Relaxed structures from a DFT study of an O vacancy near the interface of amorphous HfO2 on amorphous InGa3Zn2O8

They can include metastable forms and reference structures, such as a clean host or a free molecule. Learned potentials proposed many of the starting structures, and made any amorphous part.

A periodic cell (Ga30Hf40In10O159Zn20), relaxed in HSE06:
259
Lattice="11 0 0 0 11 0 0 0 25.96" pbc="T T T"
O 6.19 8.391 0.002
Ga 0.819 4.82 0.174
O 0.625 1.352 0.444
Ga 1.731 9.361 0.562
O 4.218 0.018 0.688
O 4.444 5.752 0.743
O 10.192 5.823 0.918
O 0.369 8.117 0.898
O 3.365 8.461 0.904
Zn 4.644 1.933 1.036
In 9.735 2.368 1.11
O 7.663 9.966 1.26
Zn 7.209 0.824 1.657
O 1.754 5.473 1.676
O 7.101 5.771 1.686
Zn 6.966 7.984 1.774
In 9.735 9.743 1.78
O 1.034 10.363 1.976
O 6.173 2.611 2.141
Zn 5.592 4.562 2.099
Ga 4.437 9.771 2.092
Ga 1.361 1.286 2.203
O 3.074 2.089 2.289
Ga 0.462 6.723 2.269
O 8.86 7.754 2.327
In 3.417 6.737 2.441
O 9.358 0.789 2.474
O 0.506 3.022 2.497
Ga 8.791 5.697 2.493
O 8.904 3.687 2.722
O 5.178 8.079 2.84
O 5.734 0.041 2.987
Zn 2.374 3.865 3.018
O 1.688 7.791 3.143
O 4.138 4.92 3.416
O 10.473 5.797 3.506
O 3.304 10.153 3.494
Zn 4.021 1.002 3.721
Zn 7.4 2.774 3.663
Ga 1.496 9.581 3.713
Ga 10.484 3.895 3.826
O 10.273 9.511 3.918
O 1.072 0.749 4.108
O 8.096 6.024 4.289
In 10.029 0.536 4.521
In 8.991 7.897 4.494
Ga 6.711 10.633 4.472
Ga 5.4 7.867 4.713
O 7.057 8.866 4.668
O 8.007 0.969 4.875
O 1.954 4.476 4.924
O 3.514 7.029 4.884
O 6.52 3.558 5.125
O 3.625 1.883 5.314
Ga 3.624 5.202 5.273
Ga 7.193 5.16 5.592
O 1.594 9.33 5.589
O 5.841 6.393 5.716
O 5.883 0.245 5.983
Ga 0.463 3.973 6.022
In 1.889 1.05 6.057
Zn 4.965 2.863 6.227
Ga 2.804 8.119 6.185
O 9.71 7.908 6.429
O 4.628 8.717 6.376
O 10.789 0.277 6.556
Ga 7.435 1.137 6.783
Zn 0.021 9.269 6.775
O 4.167 4.567 6.919
O 10.84 5.294 7.132
O 1.139 2.661 7.157
O 8.057 5.179 7.241
Ga 4.805 10.387 7.167
O 8.897 2.219 7.414
Zn 5.689 7.24 7.424
O 3.058 10.908 7.422
Ga 9.326 6.497 7.525
O 6.224 2.315 7.594
O 8.296 10.674 7.725
O 2.157 7.496 7.769
Ga 9.806 0.754 8.114
O 7.386 7.616 8.27
Zn 1.021 5.971 8.398
In 7.769 3.558 8.605
O 0.491 9.716 8.671
O 5.803 10.394 8.675
Ga 4.293 4.668 8.832
Zn 1.744 2.696 8.934
O 4.609 6.645 8.927
Ga 7.49 9.382 8.852
Ga 2.242 10.29 8.96
Zn 5.467 1.57 9.22
O 3.751 2.904 9.174
O 10.246 6.838 9.187
Ga 2.946 7.4 9.523
O 6.108 4.613 9.599
O 2.437 5.499 9.67
O 3.501 9.181 9.704
O 1.933 0.798 9.914
O 9.894 0.992 9.965
Ga 10.763 8.672 10.027
O 7.206 2.05 10.064
O 9 9.278 10.131
In 6.402 6.653 10.179
O 8.917 4.136 10.409
O 6.485 8.843 10.517
O 1.356 7.805 10.632
O 1.143 3.16 10.715
Ga 9.583 5.846 10.663
Ga 4.948 9.925 10.707
O 4.826 0.746 10.806
Ga 8.329 0.954 11.001
Zn 0.463 0.456 11.076
In 3.264 2.007 11.178
O 8.203 6.84 11.205
Ga 1.866 4.795 11.427
Zn 7.219 3.498 11.486
O 3.553 4.012 11.728
O 10.997 5.326 11.7
Ga 8.007 8.801 11.69
O 5.124 6.681 11.853
O 0.127 9.614 11.857
In 10.276 3.165 12.015
O 7.765 10.689 12.203
O 4.627 9.435 12.434
O 8.351 2.125 12.485
Ga 4.758 5.069 12.52
Ga 1.151 8.041 12.511
O 10.98 1.304 12.772
O 2.786 0.938 12.904
O 2.131 6.323 12.852
O 6.262 4.129 12.964
Zn 5.73 8.051 13.19
O 1.287 3.715 13.314
O 10.623 7.409 13.432
O 7.635 8.25 13.377
Zn 10.389 10.441 13.443
Zn 3.468 10.235 13.617
O 9.727 4.199 13.82
Hf 0.271 5.518 13.875
Hf 7.425 0.806 14.069
Hf 1.546 1.929 14.085
O 2.135 8.623 14.065
O 4.33 5.241 14.374
Zn 8.938 7.45 14.535
O 5.728 2.021 14.691
Hf 3.196 6.91 14.714
O 8.94 10.692 14.718
Hf 5.777 4.014 15.019
O 4.937 7.926 14.969
O 0.551 10.818 15.053
O 8.463 2.131 15.332
O 6.141 10.62 15.28
O 1.675 5.66 15.381
O 3.002 2.413 15.492
O 3.319 10.571 15.529
O 7.354 5.053 15.602
O 10.092 5.941 15.625
O 0.362 2.225 15.732
Hf 9.16 4.072 15.812
Hf 9.939 0.847 16.1
Hf 4.607 0.99 16.095
Hf 1.585 9.456 16.134
O 7.954 7.881 16.158
Hf 6.165 8.851 16.423
O 2.708 7.67 16.602
O 0.003 8.109 16.707
O 5.426 3.929 17.014
Hf 1.815 2.981 17.137
O 10.956 4.112 17.078
Hf 0.683 6.2 17.081
O 10.098 10.374 17.491
O 5.931 1.192 17.614
O 5.481 7.167 17.553
O 8.446 4.262 17.727
Hf 9.13 8.481 17.735
Hf 6.844 5.6 17.796
O 9.514 1.824 17.881
O 3.489 1.876 17.88
O 4.945 9.682 17.939
O 7.486 9.68 17.902
O 2.161 10.073 17.886
O 2.17 4.811 18.018
Hf 3.68 8.061 18.433
O 1.044 1.754 18.534
O 8.235 6.829 18.683
Hf 5.263 2.826 18.789
Hf 10.044 3.634 18.909
O 10.747 5.749 18.922
O 1.646 7.495 18.989
Hf 10.048 0.401 19.242
Hf 6.379 10.91 19.201
Hf 2.654 0.488 19.296
O 6.073 4.737 19.42
O 10.117 8.419 19.546
O 3.817 6.423 19.662
O 6.886 2.079 19.808
Hf 1.759 5.602 19.916
O 4.601 0.916 19.984
O 3.242 9.395 20.097
O 8.336 10.79 20.111
O 0.756 10.766 20.159
O 0.72 3.873 20.332
O 8.855 4.507 20.299
O 9.867 2.055 20.448
O 4.175 3.424 20.428
Hf 9.437 6.492 20.443
Hf 0.95 8.755 20.502
O 6.109 9.732 20.915
O 2.343 1.572 21.13
Hf 4.704 5.31 21.169
Hf 7.555 3.262 21.278
O 0.379 6.777 21.273
O 8.033 7.669 21.33
Hf 0.545 2.26 21.528
O 2.632 5.587 21.744
Hf 8.062 9.616 21.786
Hf 4.345 9.042 21.868
O 10.241 9.45 21.928
Hf 4.186 1.987 21.983
O 6.593 4.906 21.983
O 5.246 7.171 22.004
O 2.246 8.427 22.146
O 6.189 2.147 22.524
O 9.089 5.718 22.53
O 4.226 10.956 22.544
O 8.664 2.774 22.91
O 4.193 3.943 22.896
Hf 7.178 6.679 22.948
O 0.459 3.431 23.137
Hf 1.586 6.757 23.064
O 0.385 0.913 23.244
O 7.062 8.727 23.43
O 8.625 10.715 23.482
Hf 10.624 10.124 23.728
Hf 9.646 4.308 23.825
O 3.13 1.689 24.029
O 0.318 8.193 23.997
O 4.196 8.917 24.023
Hf 7.043 2.23 24.421
O 3.037 6.337 24.412
O 0.251 5.768 24.506
O 5.713 5.962 24.461
Hf 3.894 10.853 24.576
O 6.057 0.312 24.734
Hf 1.243 2.136 24.684
Hf 4.081 4.471 24.764
O 8.35 6.763 24.767
O 7.966 3.998 24.96
O 1.871 10.317 24.978
Hf 7.442 9.893 25.1
O 5.36 3.012 25.43
O 2.272 3.804 25.446
Hf 10.135 7.332 25.386
Hf 4.547 7.444 25.357
O 10.613 3.468 25.542
O 9.557 9.414 25.482
Zn 7.156 5.523 25.773
O 8.181 1.4 25.924

A periodic cell (Ga30Hf40In10O160Zn20), relaxed in r2SCAN:
260
Lattice="11 0 0 0 11 0 0 0 25.96" pbc="T T T"
O 8.181 1.25 0.013
Ga 0.897 4.844 0.165
O 5.757 8.796 0.308
O 0.74 1.262 0.375
Ga 1.682 9.322 0.447
O 4.095 0.024 0.652
O 9.957 5.77 0.695
O 0.324 8.068 0.712
O 4.377 5.723 0.769
O 3.226 8.367 0.91
Zn 4.748 1.817 1.105
In 9.776 2.357 1.122
O 7.873 9.604 1.29
O 1.58 5.653 1.625
Zn 7.437 0.492 1.674
O 7.14 5.942 1.703
Zn 6.967 7.895 1.691
In 9.919 9.645 1.822
Ga 4.555 9.631 1.891
O 1.074 10.296 1.939
Zn 5.576 4.736 2.049
Ga 1.452 1.235 2.139
Ga 0.229 6.851 2.245
O 5.824 2.838 2.309
O 9.356 0.707 2.389
O 3.199 1.825 2.417
O 0.524 2.863 2.402
O 8.712 3.647 2.376
Ga 8.85 5.51 2.516
In 3.222 6.681 2.493
O 9.349 7.6 2.473
O 5.129 7.907 2.828
O 5.907 10.936 2.82
O 1.498 7.828 3.208
Zn 7.367 2.843 3.412
O 4.238 4.97 3.549
O 10.535 5.574 3.462
O 3.472 9.982 3.463
Zn 3.192 3.29 3.593
Ga 1.595 9.627 3.72
Ga 0.343 4 3.831
Zn 4.147 0.733 3.936
O 1.163 0.617 4.059
O 10.148 9.635 4.066
O 8.087 5.987 4.286
In 10.041 0.756 4.427
Ga 6.764 10.544 4.426
In 8.99 7.899 4.529
O 1.945 4.329 4.721
Ga 5.317 7.793 4.666
O 6.997 8.779 4.72
O 7.957 0.939 4.764
O 3.363 7.035 4.888
O 10.319 2.897 4.958
O 6.86 3.365 5.198
O 3.489 2.003 5.308
Ga 3.507 5.247 5.315
Ga 7.148 5.127 5.555
O 1.606 9.436 5.645
O 5.658 0.359 5.688
O 5.731 6.303 5.711
In 1.728 1.042 6.048
Ga 7.174 1.815 6.22
Ga 2.722 8.13 6.203
O 4.578 8.677 6.362
O 10.684 0.318 6.543
O 9.722 7.823 6.467
Ga 10.388 3.382 6.711
Zn 10.89 9.334 6.67
Zn 4.21 2.717 6.959
O 3.905 4.651 7
Ga 4.801 10.403 6.999
O 0.944 2.57 7.302
O 10.488 5.091 7.319
O 7.858 5.178 7.282
O 3.098 0.057 7.405
O 8.866 2.377 7.383
Zn 5.639 7.207 7.41
O 6.068 2.344 7.598
Ga 9.097 6.556 7.636
O 2.052 7.384 7.729
O 8.253 10.613 7.724
Ga 9.638 0.702 8.078
Zn 0.916 5.856 8.251
O 7.381 7.57 8.27
O 5.761 10.28 8.526
O 0.497 9.709 8.615
In 7.574 3.624 8.686
Ga 7.497 9.368 8.824
Ga 4.113 4.748 8.944
Ga 2.226 10.348 8.889
Zn 1.584 2.675 9.021
O 3.618 2.905 8.988
O 4.547 6.703 8.953
Zn 5.749 1.188 9.127
O 10.206 6.865 9.202
Ga 2.822 7.407 9.482
O 2.344 5.489 9.647
O 3.433 9.179 9.639
O 5.945 4.616 9.692
O 1.932 0.797 9.94
O 9.888 1.024 9.924
Ga 10.755 8.671 9.974
O 7.222 2.029 10.072
In 6.335 6.665 10.214
O 9 9.288 10.155
O 8.835 4.175 10.415
O 6.463 8.867 10.491
O 1.315 7.806 10.638
O 4.852 0.669 10.709
Ga 9.551 5.874 10.678
Ga 4.86 9.838 10.699
O 1.099 3.168 10.771
Ga 8.371 0.94 11.016
Zn 0.446 0.456 11.07
In 3.345 1.994 11.081
O 8.152 6.854 11.225
Zn 7.226 3.493 11.536
Ga 1.839 4.801 11.463
O 3.588 4.035 11.584
O 10.95 5.33 11.725
Ga 7.994 8.819 11.696
O 5.09 6.69 11.904
O 0.136 9.644 11.883
In 10.263 3.185 12.048
O 7.754 10.705 12.223
O 4.546 9.378 12.423
O 8.37 2.136 12.491
Ga 4.746 5.048 12.524
Ga 1.146 8.072 12.513
O 0.007 1.321 12.774
O 2.124 6.336 12.835
O 2.87 1.011 12.878
O 6.266 4.137 12.987
Zn 5.723 8.057 13.21
O 1.339 3.763 13.303
O 10.614 7.426 13.442
O 7.617 8.283 13.392
Zn 10.431 10.465 13.472
Zn 3.473 10.287 13.609
O 9.74 4.206 13.876
Hf 0.268 5.538 13.901
Hf 7.455 0.825 14.103
Hf 1.591 1.964 14.068
O 2.137 8.639 14.07
O 4.325 5.229 14.377
Zn 8.953 7.48 14.519
O 5.757 2.056 14.738
Hf 3.21 6.928 14.707
O 8.992 10.722 14.743
O 4.954 7.933 14.985
Hf 5.811 4.046 15.053
O 0.63 10.909 15.05
O 6.17 10.638 15.251
O 8.477 2.164 15.36
O 1.704 5.661 15.375
O 3.025 2.412 15.505
O 3.368 10.578 15.511
O 7.403 5.069 15.64
O 0.36 2.343 15.684
O 10.132 5.956 15.669
Hf 9.22 4.085 15.892
Hf 9.998 0.923 16.103
Hf 4.638 1.003 16.132
O 7.986 7.913 16.127
Hf 1.625 9.501 16.13
Hf 6.194 8.891 16.407
O 2.726 7.676 16.601
O 0.048 8.158 16.659
Hf 1.854 3.023 17.15
O 5.458 4.025 17.058
Hf 0.761 6.258 17.085
O 0.006 4.137 17.153
O 10.195 10.439 17.472
O 6.017 1.265 17.602
O 5.518 7.233 17.574
Hf 9.188 8.577 17.654
O 8.484 4.347 17.825
Hf 6.847 5.651 17.805
O 7.549 9.768 17.831
O 3.562 1.923 17.895
O 9.567 1.896 17.888
O 4.98 9.774 17.878
O 2.247 10.077 17.881
O 2.251 4.863 18.009
Hf 3.711 8.129 18.444
O 1.108 1.727 18.483
O 8.256 6.944 18.65
Hf 5.34 2.87 18.817
O 10.795 5.81 18.889
Hf 10.08 3.704 18.983
O 1.684 7.548 18.992
Hf 10.134 0.454 19.243
Hf 6.465 10.966 19.187
Hf 2.748 0.507 19.3
O 6.153 4.81 19.474
O 10.162 8.508 19.48
O 3.875 6.488 19.689
O 6.986 2.166 19.821
Hf 1.824 5.651 19.917
O 4.707 0.949 19.976
O 3.315 9.453 20.097
O 0.845 10.811 20.147
O 8.406 10.831 20.094
O 0.815 3.892 20.269
Hf 9.487 6.655 20.282
O 9.937 2.107 20.455
O 4.267 3.445 20.461
O 9.017 4.655 20.536
Hf 1.007 8.811 20.544
O 6.184 9.677 20.797
O 2.434 1.6 21.115
Hf 4.774 5.334 21.207
O 0.382 6.786 21.263
Hf 7.603 3.33 21.351
Hf 0.634 2.296 21.534
O 8.214 7.622 21.516
O 2.68 5.572 21.735
Hf 8.123 9.634 21.759
Hf 4.43 9.05 21.874
O 10.328 9.511 21.857
Hf 4.262 2.007 22.024
O 5.272 7.163 22.049
O 6.705 4.993 22.075
O 2.313 8.417 22.115
O 6.267 2.163 22.548
O 4.36 10.956 22.519
O 8.733 2.818 22.937
O 4.286 3.983 22.934
O 0.569 3.471 23.117
Hf 1.625 6.732 23.072
Hf 7.11 6.815 23.124
O 0.431 0.954 23.202
O 6.86 8.868 23.314
O 8.653 10.661 23.444
O 9.036 6.025 23.526
Hf 10.739 10.122 23.717
O 0.297 8.145 23.877
O 3.225 1.665 23.984
Hf 9.745 4.227 23.972
O 4.174 8.874 24.01
O 3.102 6.316 24.392
Hf 7.064 2.153 24.496
O 0.396 5.736 24.516
O 5.809 6.02 24.612
Hf 3.993 10.818 24.567
Hf 1.347 2.104 24.674
O 6.105 0.243 24.765
Hf 4.151 4.447 24.839
O 1.851 10.265 24.845
O 8.045 3.899 25.121
Hf 7.551 9.738 25.095
Hf 10.01 7.281 25.215
O 7.962 7.535 25.185
O 5.417 2.949 25.432
Hf 4.482 7.45 25.429
O 9.687 9.522 25.409
O 2.364 3.768 25.486
O 10.743 3.402 25.551
Zn 7.393 5.536 25.814
